Relaxed point defects in CdIn2SSe3 (R-3m)

Each is one defect in a periodic cell, named by the atoms that it adds and removes. Nearby atoms may have rearranged, and its site needn't be the most stable one. Unless it was free, the lattice is the bulk crystal's, which may come from another functional.

One S vacancy (Cd8In16S7Se24, charge +2), relaxed in r2SCAN+rVV10:
55
Lattice="-7.9533 -4.5918 6.4995 0 9.1837 6.4995 -7.9533 4.5918 -6.4995" pbc="T T T"
Cd -7.954 4.602 -5.051
Se -13.856 1.178 -1.52
Se -2.049 1.179 -1.523
Se -10.085 1.261 -1.546
Se -5.821 1.255 -1.547
Se -11.907 4.414 -1.543
Se -4.003 4.412 -1.542
Se -9.772 8.1 -1.545
Se -6.131 8.104 -1.545
Se -7.955 11.409 -1.522
In -10.193 3.306 0.234
In -5.717 3.297 0.232
In -7.949 7.174 0.236
S -12.069 2.21 1.457
S -3.838 2.209 1.456
Se -7.955 2.474 1.481
Se -6.117 5.649 1.491
Se -9.787 5.653 1.493
S -7.953 9.35 1.454
Cd -7.952 0.031 2.575
Cd -11.911 6.887 2.583
Cd -3.997 6.886 2.583
In -7.952 4.586 3.237
Cd -11.953 2.273 3.988
Cd -3.954 2.276 3.986
Cd -7.955 9.2 3.988
Se -9.821 3.51 4.882
Se -6.083 3.512 4.883
Se -7.952 6.745 4.885
S -7.954 0.038 5.098
S -11.898 6.867 5.103
S -4.01 6.865 5.102
In -9.893 -1.108 6.483
In -6.016 -1.111 6.482
In -7.951 2.301 6.477
In -9.937 5.735 6.472
In -5.972 5.735 6.478
In -13.863 5.765 6.485
In -2.047 5.759 6.482
In -11.919 9.122 6.49
In -3.982 9.119 6.488
S -7.955 4.594 7.792
Se -7.954 -2.057 8.1
Se -9.818 1.102 8.088
Se -6.088 1.099 8.089
Se -11.911 4.724 8.085
Se -3.995 4.726 8.088
Se -13.722 7.919 8.108
Se -2.184 7.914 8.107
Se -10.046 7.951 8.092
Se -5.857 7.953 8.092
In -7.953 0.125 9.804
In -11.819 6.822 9.805
In -4.087 6.823 9.808
Cd -7.953 4.583 10.276

One S vacancy (Cd8In16S7Se24, charge -2), loosely relaxed in r2SCAN+rVV10:
55
Lattice="-7.9533 -4.5918 6.4995 0 9.1837 6.4995 -7.9533 4.5918 -6.4995" pbc="T T T"
Se -5.946 3.422 -4.82
Se -9.939 3.473 -4.822
Se -8 6.882 -4.819
In -11.843 2.364 -3.26
Cd -7.744 4.813 -2.678
Se -13.778 1.225 -1.617
Se -2.072 1.223 -1.596
Se -7.935 11.353 -1.603
Se -10.032 1.238 -1.549
Se -11.907 4.466 -1.525
In -6.206 3.474 -0.455
In -7.972 6.79 -0.345
In -3.899 0.004 0.057
In -2.006 3.397 0.104
In -9.911 10.432 0.054
In -5.997 10.38 0.077
In -10.137 3.324 0.234
S -4.108 2.328 1.252
S -7.987 9.097 1.25
S -12.064 2.214 1.409
Se -6.083 5.684 1.444
Se -7.98 2.409 1.528
Se -9.812 5.658 1.51
Cd -7.996 0.019 2.642
Cd -11.931 6.859 2.598
Cd -4.047 6.866 2.639
In -7.833 4.614 3.149
In -0.023 4.547 3.223
Cd -3.945 2.264 3.758
Cd -7.956 9.181 3.77
Cd -11.884 2.291 3.944
Se -11.785 -0.147 4.849
Se -9.75 3.535 4.824
Se -5.763 10.185 4.804
Se -6.043 3.5 4.896
Se -13.927 3.649 4.864
Se -2.005 3.663 4.853
Se -7.924 6.754 4.863
S -11.956 6.901 5.135
S -7.969 -0.048 5.175
S -3.954 6.901 5.18
In -9.93 5.739 6.427
In -6.078 -1.213 6.538
In -7.944 2.287 6.455
In -5.942 5.752 6.505
In -12.005 9.124 6.507
S -7.936 4.597 7.812
Se -11.889 4.705 8.04
Se -10.047 7.952 8.023
Se -9.827 1.121 8.073
Se -6.099 1.072 8.065
Se -3.958 4.739 8.113
Se -5.848 7.984 8.108
In -11.933 6.874 9.701
Cd -7.938 4.584 10.353

One Se vacancy (Cd8In16S8Se23, charge +2), relaxed in r2SCAN+rVV10:
55
Lattice="-7.9533 -4.5918 6.4995 0 9.1837 6.4995 -7.9533 4.5918 -6.4995" pbc="T T T"
Cd -7.993 4.629 -3.863
In -11.933 2.294 -3.24
Se -13.812 1.22 -1.571
Se -10.074 1.222 -1.576
Se -5.844 1.182 -1.61
Se -11.943 4.461 -1.575
Se -9.787 8.137 -1.636
Se -7.966 11.296 -1.636
Se -3.912 4.433 -1.532
Se -5.947 8.019 -1.491
S -7.947 4.595 -1.34
In -11.928 -0.001 0.002
In -4.009 -0.019 0.039
In -9.945 3.447 -0.006
In -5.976 3.387 -0.044
In -7.981 6.87 0.016
In -9.909 10.307 0.043
S -11.944 2.307 1.336
S -3.928 2.314 1.288
S -7.932 9.173 1.341
Se -7.952 2.44 1.582
Se -6.091 5.647 1.554
Se -9.878 5.674 1.585
Cd -7.986 0.032 2.646
Cd -11.967 6.916 2.637
Cd -4.592 7.251 2.875
In -7.986 4.608 3.22
In -15.661 4.454 3.41
Cd -11.83 2.229 3.833
Cd -3.882 2.226 3.81
Cd -8.008 9.206 3.869
Se -5.938 3.611 4.787
Se -2.111 10.22 4.798
Se -7.929 6.765 4.888
Se -9.775 3.463 4.973
S -8.007 0.029 5.207
S -11.931 6.878 5.159
S -3.979 6.885 5.213
In -9.887 -1.435 6.278
In -7.671 2.393 6.279
In -5.968 -1.15 6.498
In -13.922 5.78 6.516
In -9.903 5.774 6.458
In -5.971 5.782 6.534
S -7.942 4.542 7.787
Se -11.919 4.754 8.046
Se -8.021 -2.081 8.086
Se -6.176 1.101 8.086
Se -3.984 4.73 8.078
Se -13.831 8.018 8.089
Se -10.059 7.961 8.087
Se -5.877 7.986 8.134
Se -2.108 7.966 8.083
In -11.959 6.9 9.719
Cd -7.849 4.534 10.307

One Se vacancy (Cd8In16S8Se23, charge -2), relaxed in r2SCAN+rVV10:
55
Lattice="-7.9533 -4.5918 6.4995 0 9.1837 6.4995 -7.9533 4.5918 -6.4995" pbc="T T T"
Cd -7.918 4.594 -3.867
Se -5.841 1.212 -1.654
Se -9.784 8.09 -1.664
Se -7.914 11.308 -1.659
Se -13.844 1.231 -1.633
Se -10.083 1.23 -1.611
Se -4.037 4.446 -1.612
Se -11.979 4.48 -1.613
Se -5.95 8.022 -1.457
Se -2.062 1.322 -1.446
S -8 4.583 -1.338
In -11.987 0.043 -0.008
In -5.997 3.428 0.001
In -10.007 3.464 0.003
In -7.91 6.848 0.052
In -2.296 3.868 0.595
S -12.037 2.354 1.285
S -7.951 9.184 1.306
S -4.177 2.119 1.391
Se -8.006 2.395 1.559
Se -9.788 5.68 1.597
Se -5.929 5.663 1.604
Cd -3.059 6.484 2.007
Cd -11.963 6.848 2.614
Cd -7.902 -0.007 2.743
In -7.824 4.539 3.245
In -15.633 4.419 3.361
Cd -11.875 2.21 3.784
Cd -7.955 9.174 3.842
Cd -4.081 2.372 3.891
Se -9.9 3.639 4.774
Se -7.938 6.751 4.865
S -3.88 6.834 4.936
Se -6.182 3.421 5.049
S -11.941 6.924 5.15
S -8.115 0.086 5.24
In -6.127 -1.065 6.385
In -5.878 5.733 6.382
In -1.995 5.751 6.397
In -3.934 9.104 6.356
In -9.947 5.784 6.503
In -13.844 5.716 6.562
In -8.517 2.374 6.852
S -7.914 4.807 7.865
Se -3.936 4.701 8.045
Se -2.072 7.948 8.05
Se -5.836 7.958 7.998
Se -7.961 -2.166 8.121
Se -6.182 1.124 8.089
Se -11.835 4.622 8.119
Se -13.765 7.923 8.112
Se -10.044 8.044 8.058
In -3.992 6.896 9.693
In -11.785 6.834 9.771
Cd -8.091 4.611 10.368

One In vacancy (Cd8In15S8Se24, charge -3), relaxed in r2SCAN+rVV10:
55
Lattice="-7.9533 -4.5918 6.4995 0 9.1837 6.4995 -7.9533 4.5918 -6.4995" pbc="T T T"
Cd -7.919 4.429 -3.841
Se -5.794 1.245 -1.621
Se -2.152 1.244 -1.617
Se -11.929 4.387 -1.577
Se -9.835 8.103 -1.592
Se -13.778 1.09 -1.526
Se -10.076 1.093 -1.527
Se -3.973 4.531 -1.546
Se -6.096 8.143 -1.546
S -7.977 4.56 -1.312
In -13.897 3.258 0.033
In -9.96 3.264 0.029
In -5.979 3.428 -0.016
In -7.946 6.887 -0.001
In -9.928 10.344 0.006
S -7.926 9.215 1.305
S -11.926 2.328 1.404
S -3.976 2.296 1.352
Se -9.8 5.632 1.544
Se -7.898 2.372 1.637
Se -0.049 2.371 1.64
Se -6.064 5.668 1.591
Cd -11.926 6.779 2.638
Cd -3.974 6.982 2.602
Cd -7.982 -0.158 2.662
In -11.924 -2.121 3.142
In -15.889 4.59 3.25
In -7.96 4.587 3.248
In -11.928 11.3 3.351
Cd -7.982 9.343 3.834
Cd -3.973 2.2 3.89
Cd -11.927 2.401 3.856
Se -6.06 3.51 4.906
Se -7.898 6.81 4.854
Se -0.05 6.81 4.858
Se -9.804 3.549 4.95
S -11.927 6.855 5.09
S -3.976 6.884 5.139
S -7.926 -0.032 5.193
In -9.925 -1.164 6.49
In -7.95 2.297 6.498
In -5.979 5.753 6.506
In -13.895 5.923 6.465
In -9.959 5.919 6.459
In -3.974 9.179 6.5
S -7.975 4.623 7.806
Se -6.1 1.04 8.043
Se -3.976 4.646 8.041
Se -13.776 8.092 8.021
Se -10.072 8.086 8.019
Se -9.834 1.079 8.089
Se -11.926 4.794 8.069
Se -5.801 7.935 8.116
Se -2.148 7.935 8.117
Cd -7.921 4.751 10.336

One In vacancy (Cd8In15S8Se24, charge -2, atomic moments summing to 0.6 μB), relaxed in r2SCAN+rVV10:
55
Lattice="-7.9533 -4.5918 6.4995 0 9.1837 6.4995 -7.9533 4.5918 -6.4995" pbc="T T T"
Cd -7.922 4.483 -3.852
Se -5.812 1.257 -1.636
Se -2.135 1.261 -1.637
Se -11.928 4.365 -1.577
Se -3.973 4.532 -1.567
Se -9.841 8.091 -1.588
Se -6.107 8.13 -1.557
Se -13.781 1.065 -1.465
Se -10.075 1.067 -1.462
S -7.976 4.549 -1.32
In -3.973 0.001 -0.001
In -5.966 3.444 -0.017
In -7.947 6.887 0
In -9.937 10.326 0.006
In -13.891 3.296 0.065
In -9.967 3.302 0.065
S -3.974 2.29 1.347
S -7.925 9.224 1.316
S -11.927 2.331 1.411
Se -7.891 2.391 1.624
Se -0.056 2.389 1.627
Se -9.791 5.646 1.555
Se -6.055 5.679 1.584
Cd -7.978 -0.103 2.649
Cd -11.926 6.776 2.634
Cd -3.974 6.993 2.608
In -11.927 -2.116 3.139
In -7.941 4.588 3.245
In -0.001 4.59 3.249
In -11.929 11.293 3.356
Cd -7.982 9.287 3.847
Cd -3.972 2.189 3.887
Cd -11.926 2.407 3.861
Se -9.789 3.536 4.94
Se -6.058 3.5 4.91
Se -7.89 6.789 4.868
Se -0.057 6.791 4.869
S -11.929 6.853 5.084
S -3.976 6.894 5.15
S -7.926 -0.042 5.18
In -13.89 5.886 6.433
In -9.967 5.882 6.425
In -9.935 -1.146 6.488
In -7.949 2.295 6.501
In -5.966 5.736 6.506
S -7.977 4.631 7.813
Se -13.778 8.116 7.962
Se -10.071 8.114 7.958
Se -9.843 1.088 8.086
Se -6.107 1.05 8.055
Se -3.974 4.649 8.06
Se -11.927 4.815 8.069
Se -5.811 7.922 8.129
Se -2.138 7.919 8.13
Cd -7.922 4.695 10.344

One interstitial S atom (Cd8In16S9Se24, charge -2), relaxed in r2SCAN+rVV10:
57
Lattice="-7.9533 -4.5918 6.4995 0 9.1837 6.4995 -7.9533 4.5918 -6.4995" pbc="T T T"
Cd -7.854 2.993 -3.388
Se -13.685 1.232 -1.711
Se -9.955 1.229 -1.669
Se -3.988 4.502 -1.68
Se -6.121 8.137 -1.675
Se -5.828 1.26 -1.637
Se -2.053 1.27 -1.611
Se -11.853 4.499 -1.617
Se -7.935 11.428 -1.609
S -7.924 4.621 -1.384
In -3.981 0.081 -0.019
In -13.772 3.445 -0.023
In -9.805 3.452 -0.022
In -5.982 3.525 -0.02
In -7.997 6.952 -0.047
S -11.676 2.293 1.285
S -4.086 2.401 1.334
S -7.916 9.219 1.295
S -14.756 1.728 1.526
Se -7.882 2.376 1.602
Se -9.819 5.68 1.566
Se -6.1 5.736 1.557
Se -0.839 2.371 2.069
Cd -11.952 6.81 2.584
Cd -7.928 -0.091 2.711
Cd -4.008 6.815 2.68
In -7.945 4.586 3.206
In -0.154 4.702 3.261
Cd -11.967 2.379 3.771
Cd -3.981 2.35 3.844
Cd -7.875 9.122 3.808
Se -9.809 3.49 4.86
Se -6.067 3.539 4.898
Se -7.914 6.743 4.888
Se -2.001 3.649 5.02
S -11.848 6.83 5.081
S -7.904 -0.058 5.227
S -3.986 6.928 5.157
In -10.005 -1.056 6.443
In -13.829 5.704 6.43
In -11.826 9.171 6.403
In -7.912 2.306 6.463
In -9.903 5.689 6.467
In -5.924 5.757 6.506
In -1.987 5.857 6.539
S -7.907 4.597 7.813
Se -9.871 1.201 7.999
Se -13.704 7.875 7.98
Se -9.964 7.937 8.032
Se -6.128 1.022 8.089
Se -11.862 4.64 8.052
Se -3.954 4.703 8.085
Se -5.843 7.998 8.063
Se -2.049 8.066 8.054
In -11.859 6.859 9.657
In -3.916 6.927 9.67
Cd -7.891 4.697 10.328

One interstitial Se atom (Cd8In16S8Se25, charge -2), loosely relaxed in r2SCAN+rVV10:
57
Lattice="-7.9533 -4.5918 6.4995 0 9.1837 6.4995 -7.9533 4.5918 -6.4995" pbc="T T T"
Cd -7.851 2.982 -3.393
Se -13.692 1.246 -1.7
Se -9.953 1.233 -1.681
Se -3.99 4.501 -1.696
Se -6.131 8.142 -1.678
Se -5.829 1.263 -1.647
Se -2.051 1.27 -1.616
Se -11.842 4.509 -1.614
Se -7.943 11.429 -1.613
S -7.926 4.628 -1.391
In -3.985 0.086 -0.023
In -9.794 3.448 -0.026
In -13.764 3.483 -0.027
In -5.984 3.533 -0.035
In -8.001 6.956 -0.038
S -11.656 2.276 1.285
S -4.099 2.408 1.325
S -7.916 9.224 1.304
Se -7.874 2.374 1.592
Se -9.818 5.672 1.567
Se -6.098 5.739 1.551
Se -14.691 1.703 1.653
Se -0.941 2.359 2.091
Cd -11.954 6.814 2.569
Cd -7.933 -0.092 2.707
Cd -4.006 6.812 2.685
In -7.935 4.578 3.202
In -0.196 4.691 3.268
Cd -11.97 2.385 3.774
Cd -3.973 2.358 3.835
Cd -7.876 9.114 3.811
Se -9.804 3.491 4.856
Se -6.063 3.538 4.898
Se -7.904 6.735 4.886
Se -2.015 3.658 5.051
S -11.838 6.824 5.067
S -7.906 -0.05 5.223
S -3.982 6.931 5.159
In -10.009 -1.058 6.427
In -13.818 5.68 6.413
In -11.821 9.161 6.384
In -7.913 2.315 6.467
In -9.896 5.693 6.46
In -5.914 5.756 6.509
In -1.979 5.871 6.551
S -7.903 4.603 7.812
Se -9.877 1.197 7.985
Se -11.849 4.629 8.047
Se -13.695 7.837 7.961
Se -9.961 7.934 8.023
Se -6.147 1.04 8.108
Se -3.953 4.713 8.096
Se -5.845 8.003 8.061
Se -2.052 8.076 8.059
In -11.851 6.847 9.646
In -3.925 6.937 9.672
Cd -7.885 4.691 10.326

One interstitial In atom (Cd8In17S8Se24, charge +3), relaxed in r2SCAN+rVV10:
57
Lattice="-7.9533 -4.5918 6.4995 0 9.1837 6.4995 -7.9533 4.5918 -6.4995" pbc="T T T"
Cd -7.978 4.625 -3.469
Se -13.922 1.138 -1.575
Se -1.978 1.141 -1.552
Se -10.064 1.244 -1.604
Se -5.822 1.249 -1.616
Se -11.903 4.431 -1.609
Se -3.984 4.428 -1.604
Se -9.78 8.09 -1.613
Se -6.103 8.098 -1.599
Se -7.948 11.472 -1.557
S -7.952 4.584 -1.101
In -15.856 0.003 -0.002
In -5.929 10.276 0.014
In -9.981 3.428 0.104
In -5.923 3.422 0.092
In -7.949 6.925 0.098
S -11.993 2.262 1.317
S -3.918 2.263 1.32
S -7.953 9.251 1.324
Se -7.948 2.399 1.615
Se -9.849 5.686 1.628
Se -6.048 5.683 1.618
Cd -7.942 -0.006 2.633
Cd -11.943 6.908 2.639
Cd -3.961 6.899 2.634
In -15.884 4.597 3.249
In -7.943 4.586 3.247
In -11.89 11.486 3.236
Cd -11.943 2.275 3.852
Cd -3.956 2.282 3.853
Cd -7.943 9.184 3.857
Se -9.848 3.492 4.866
Se -6.046 3.493 4.874
Se -7.946 6.778 4.876
S -7.954 -0.071 5.166
S -11.992 6.92 5.174
S -3.916 6.917 5.168
In -7.948 2.254 6.397
In -9.98 5.753 6.387
In -5.918 5.756 6.397
In -9.969 -1.086 6.508
In -5.932 -1.096 6.479
In -2.016 5.677 6.481
In -11.862 9.181 6.498
In -4.042 9.179 6.496
S -7.949 4.597 7.592
Se -7.947 -2.29 8.05
Se -1.973 8.04 8.041
Se -9.781 1.09 8.105
Se -6.102 1.082 8.09
Se -11.902 4.749 8.103
Se -3.98 4.753 8.097
Se -10.061 7.934 8.096
Se -5.824 7.93 8.108
Se -13.922 8.04 8.068
In -11.892 6.879 9.755
Cd -7.988 4.562 9.961

One interstitial In atom (Cd8In17S8Se24, charge +1), relaxed in r2SCAN+rVV10:
57
Lattice="-7.9533 -4.5918 6.4995 0 9.1837 6.4995 -7.9533 4.5918 -6.4995" pbc="T T T"
Cd -8.098 4.463 -3.881
In -7.912 9.162 -3.204
Se -13.734 1.19 -1.603
Se -9.996 1.236 -1.643
Se -2.036 1.226 -1.555
Se -5.804 1.252 -1.608
Se -11.843 4.479 -1.592
Se -3.899 4.522 -1.579
Se -6.018 7.987 -1.578
Se -9.781 8.091 -1.577
Se -7.854 11.355 -1.577
S -7.853 4.611 -1.385
In -13.846 3.423 -0.073
In -9.804 3.454 -0.094
In -5.851 3.468 -0.002
In -7.915 6.9 0.059
S -11.887 2.275 1.344
S -3.884 2.294 1.322
S -7.899 9.237 1.339
Se -13.756 -1.119 1.641
Se -15.77 2.373 1.642
Se -7.905 2.44 1.559
Se -6.048 5.648 1.615
Se -9.79 5.683 1.598
Cd -7.957 0.007 2.636
Cd -3.94 6.867 2.587
Cd -11.92 7.111 2.587
In -3.972 -2.249 3.231
In -11.838 -2.257 3.292
Cd -13.352 1.304 3.251
In -11.744 4.18 3.318
In -7.888 4.53 3.306
Cd -3.924 2.336 3.831
Cd -7.873 9.184 3.864
Se -5.994 3.505 4.939
Se -7.933 6.75 4.898
Se -9.747 3.394 4.98
S -11.888 6.85 5.145
S -3.934 6.913 5.112
S -7.88 -0.038 5.165
In -1.939 5.759 6.42
In -11.815 9.151 6.424
In -3.987 9.197 6.449
In -9.829 -1.172 6.538
In -9.859 5.656 6.515
In -5.941 5.798 6.46
In -7.838 2.281 6.553
In -13.879 5.769 6.557
S -7.869 4.597 7.863
Se -3.935 4.822 8.026
Se -2.137 7.954 8.012
Se -9.753 1.047 8.115
Se -6.014 1.055 8.101
Se -11.903 4.749 8.094
Se -10.01 7.938 8.059
Se -5.838 8.013 8.071
Cd -7.906 4.626 10.363

S in place of one Cd atom (Cd7In16S9Se24, charge +2), loosely relaxed in r2SCAN+rVV10:
56
Lattice="-7.9533 -4.5918 6.4995 0 9.1837 6.4995 -7.9533 4.5918 -6.4995" pbc="T T T"
Se -7.943 6.62 -4.898
S -7.938 4.57 -4.217
In -11.903 2.3 -3.214
In -3.989 2.293 -3.203
In -7.953 9.257 -3.124
Se -13.785 1.239 -1.585
Se -2.11 1.232 -1.577
Se -9.995 1.263 -1.617
Se -5.899 1.261 -1.612
Se -11.832 4.51 -1.644
Se -4.071 4.504 -1.641
Se -9.809 8.057 -1.6
Se -6.093 8.056 -1.602
Se -7.952 11.394 -1.557
S -7.947 4.631 -1.245
In -11.839 0.064 -0.082
In -13.761 3.516 -0.125
In -2.139 3.514 -0.123
In -5.969 10.258 -0.053
In -9.87 3.478 0.032
In -6.032 3.474 0.039
In -7.95 6.848 0.061
S -11.904 2.323 1.289
S -3.997 2.319 1.289
S -7.953 9.186 1.309
Se -7.955 2.404 1.663
Se -9.835 5.677 1.66
Se -6.07 5.675 1.662
Cd -7.955 -0.032 2.671
Cd -11.943 6.881 2.666
Cd -3.965 6.884 2.661
In -7.955 4.581 3.311
Cd -11.892 2.34 3.808
Cd -4.011 2.346 3.809
Cd -7.948 9.115 3.83
Se -9.831 3.495 4.971
Se -6.078 3.492 4.972
Se -7.956 6.75 4.971
S -7.951 -0.085 5.232
S -11.956 6.904 5.2
S -3.957 6.896 5.192
In -1.99 5.668 6.447
In -4.06 9.232 6.425
In -7.954 2.269 6.53
In -9.951 5.737 6.531
In -5.959 5.735 6.531
S -7.954 4.577 7.858
Se -2.018 8.045 7.989
Se -13.901 8.067 8.001
Se -9.799 0.969 8.113
Se -6.108 0.968 8.113
Se -3.94 4.749 8.109
Se -11.973 4.756 8.11
Se -10.126 7.985 8.105
Se -5.79 7.981 8.108
Cd -7.946 4.625 10.36

S in place of one Cd atom (Cd7In16S9Se24, charge +1, atomic moments summing to 0.7 μB), loosely relaxed in r2SCAN+rVV10:
56
Lattice="-7.9533 -4.5918 6.4995 0 9.1837 6.4995 -7.9533 4.5918 -6.4995" pbc="T T T"
Se -7.92 6.802 -4.885
S -7.895 4.606 -4.522
In -3.942 2.304 -3.182
In -7.948 9.228 -3.091
Se -13.791 1.209 -1.572
Se -2.098 1.196 -1.561
Se -9.995 1.275 -1.633
Se -5.897 1.264 -1.62
Se -11.893 4.503 -1.602
Se -4.01 4.499 -1.595
Se -9.832 8.09 -1.556
Se -6.066 8.084 -1.556
Se -7.956 11.408 -1.53
S -7.95 4.637 -1.282
In -2.075 3.449 -0.062
In -13.824 3.457 -0.066
In -9.867 3.512 0.006
In -6.039 3.5 0.013
In -7.951 6.845 0.046
S -11.883 2.315 1.292
S -4.013 2.31 1.296
S -7.952 9.216 1.32
Se -13.741 -1.069 1.544
Se -7.957 2.409 1.646
Se -9.834 5.685 1.667
Se -6.073 5.681 1.664
Cd -11.956 6.872 2.644
Cd -3.954 6.875 2.636
Cd -7.962 -0.01 2.671
In -3.998 -2.276 3.289
In -7.955 4.564 3.307
Cd -11.922 2.313 3.805
Cd -3.976 2.322 3.81
Cd -7.946 9.115 3.837
Se -9.836 3.464 4.962
Se -6.077 3.463 4.96
Se -7.959 6.739 4.96
S -7.954 -0.077 5.211
S -11.931 6.886 5.171
S -3.991 6.876 5.159
In -11.791 9.223 6.409
In -4.096 9.198 6.431
In -7.955 2.243 6.527
In -13.914 5.74 6.488
In -9.954 5.703 6.51
In -5.966 5.702 6.513
In -2.012 5.745 6.5
S -7.961 4.548 7.849
Se -2.176 8.066 8.036
Se -9.79 0.966 8.133
Se -6.116 0.972 8.131
Se -3.971 4.739 8.117
Se -11.958 4.757 8.119
Se -10.075 7.955 8.098
Se -5.859 7.951 8.097
Cd -7.941 4.621 10.349

Se in place of one Cd atom (Cd7In16S8Se25, charge +2), loosely relaxed in r2SCAN+rVV10:
56
Lattice="-7.9533 -4.5918 6.4995 0 9.1837 6.4995 -7.9533 4.5918 -6.4995" pbc="T T T"
Se -7.953 6.752 -4.851
Se -7.953 4.546 -4.031
In -7.951 9.223 -3.124
Se -13.79 1.212 -1.57
Se -2.112 1.213 -1.571
Se -9.998 1.291 -1.644
Se -5.903 1.287 -1.643
Se -11.871 4.499 -1.628
Se -4.036 4.497 -1.627
Se -9.822 8.072 -1.574
Se -6.079 8.074 -1.572
Se -7.955 11.39 -1.556
S -7.949 4.692 -1.294
In -13.795 3.469 -0.085
In -2.111 3.471 -0.083
In -9.913 3.49 0.016
In -5.993 3.484 0.017
In -7.948 6.927 0.098
S -11.901 2.303 1.302
S -4.002 2.301 1.302
S -7.951 9.238 1.338
Se -7.955 2.415 1.6
Se -9.824 5.677 1.638
Se -6.078 5.676 1.638
Cd -11.951 6.88 2.64
Cd -3.953 6.882 2.639
Cd -7.953 -0.007 2.673
In -11.904 -2.286 3.272
In -4 -2.283 3.273
In -7.951 4.55 3.293
Cd -11.916 2.332 3.819
Cd -3.987 2.335 3.818
Cd -7.951 9.104 3.859
Se -7.952 6.729 4.946
Se -9.826 3.468 4.952
Se -6.077 3.467 4.953
S -7.952 -0.095 5.228
S -11.931 6.899 5.176
S -3.975 6.894 5.175
In -11.791 9.234 6.404
In -4.107 9.229 6.403
In -7.95 2.249 6.529
In -13.91 5.705 6.455
In -9.943 5.707 6.509
In -5.965 5.706 6.515
In -1.999 5.699 6.455
S -7.953 4.555 7.852
Se -13.812 8.061 8.002
Se -2.092 8.058 7.998
Se -9.796 0.968 8.119
Se -6.107 0.965 8.118
Se -11.954 4.748 8.102
Se -3.953 4.747 8.106
Se -10.074 7.971 8.083
Se -5.831 7.971 8.084
Cd -7.951 4.62 10.358

Cd in place of one S atom (Cd9In16S7Se24, charge +2), relaxed in r2SCAN+rVV10:
56
Lattice="-7.9533 -4.5918 6.4995 0 9.1837 6.4995 -7.9533 4.5918 -6.4995" pbc="T T T"
Cd -7.946 4.607 -4.651
Cd -7.982 4.586 -1.776
Se -13.819 1.198 -1.554
Se -2.078 1.202 -1.552
Se -9.777 8.08 -1.55
Se -6.125 8.082 -1.551
Se -7.953 11.372 -1.554
Se -10.064 1.264 -1.543
Se -5.834 1.262 -1.547
Se -11.878 4.426 -1.543
Se -4.025 4.425 -1.545
In -5.747 3.307 0.243
In -7.948 7.148 0.239
In -10.167 3.304 0.257
S -12.066 2.212 1.449
S -3.845 2.22 1.444
S -7.951 9.339 1.445
Se -7.955 2.458 1.541
Se -9.796 5.657 1.537
Se -6.106 5.657 1.534
Cd -7.951 -0.005 2.59
Cd -11.926 6.897 2.6
Cd -3.974 6.893 2.599
In -7.95 4.594 3.27
Cd -11.929 2.284 3.982
Cd -3.971 2.282 3.976
Cd -7.951 9.18 3.98
Se -9.816 3.513 4.909
Se -6.079 3.518 4.909
Se -7.952 6.744 4.915
S -7.95 0.045 5.107
S -11.896 6.863 5.116
S -4.003 6.868 5.116
In -9.91 -1.103 6.46
In -5.996 -1.111 6.46
In -7.941 2.306 6.502
In -13.876 5.748 6.461
In -9.935 5.73 6.508
In -5.965 5.74 6.506
In -2.028 5.747 6.463
In -11.916 9.135 6.467
In -3.981 9.141 6.47
S -7.948 4.596 7.827
Se -7.954 -2.056 8.059
Se -9.82 1.089 8.082
Se -6.077 1.082 8.084
Se -11.931 4.724 8.083
Se -3.972 4.727 8.085
Se -13.724 7.917 8.072
Se -2.173 7.92 8.073
Se -10.057 7.965 8.086
Se -5.841 7.969 8.089
In -7.953 0.074 9.779
In -11.856 6.844 9.781
In -4.039 6.848 9.784
Cd -7.95 4.582 10.325

Cd in place of one S atom (Cd9In16S7Se24, charge +4), relaxed in r2SCAN+rVV10:
56
Lattice="-7.9533 -4.5918 6.4995 0 9.1837 6.4995 -7.9533 4.5918 -6.4995" pbc="T T T"
Cd -7.952 4.696 -6.117
Se -5.925 3.46 -4.806
Cd -7.959 2.553 -3.34
In -7.954 9.258 -3.158
Se -9.948 1.386 -1.597
Se -5.948 1.378 -1.594
Se -13.831 1.157 -1.497
Se -2.074 1.158 -1.499
Se -11.939 4.409 -1.472
Se -3.973 4.407 -1.471
Se -9.779 8.142 -1.476
Se -6.126 8.147 -1.475
Se -7.955 11.438 -1.432
In -10.198 3.39 0.312
In -5.711 3.382 0.312
In -7.95 7.178 0.265
S -12.05 2.181 1.467
S -3.856 2.179 1.466
Se -7.956 2.486 1.497
Se -9.784 5.698 1.586
Se -6.121 5.694 1.582
S -7.953 9.372 1.56
Se -2.033 -1.133 1.68
Cd -7.953 0.074 2.633
Cd -3.972 6.899 2.649
Cd -11.936 6.901 2.651
In -11.835 -2.262 3.309
In -4.069 -2.258 3.309
In -7.953 4.518 3.286
Cd -11.991 2.252 4.019
Cd -3.916 2.254 4.017
Cd -7.947 8.903 4.101
Se -9.849 3.468 4.928
Se -6.056 3.469 4.93
Se -7.956 6.59 5.004
S -7.953 -0.002 5.145
S -11.899 6.923 5.19
S -4.011 6.92 5.187
In -7.951 2.259 6.5
In -9.99 5.665 6.543
In -5.923 5.669 6.546
In -11.833 9.178 6.488
In -4.072 9.175 6.484
In -9.856 -1.125 6.585
In -6.054 -1.127 6.586
In -13.854 5.818 6.565
In -2.059 5.81 6.561
S -7.955 4.564 7.801
Se -10.046 7.98 8.096
Se -5.862 7.98 8.097
Se -7.955 -2.182 8.17
Se -9.81 1.096 8.162
Se -6.096 1.094 8.163
Se -11.95 4.77 8.185
Se -3.961 4.771 8.187
Cd -7.955 4.546 10.224
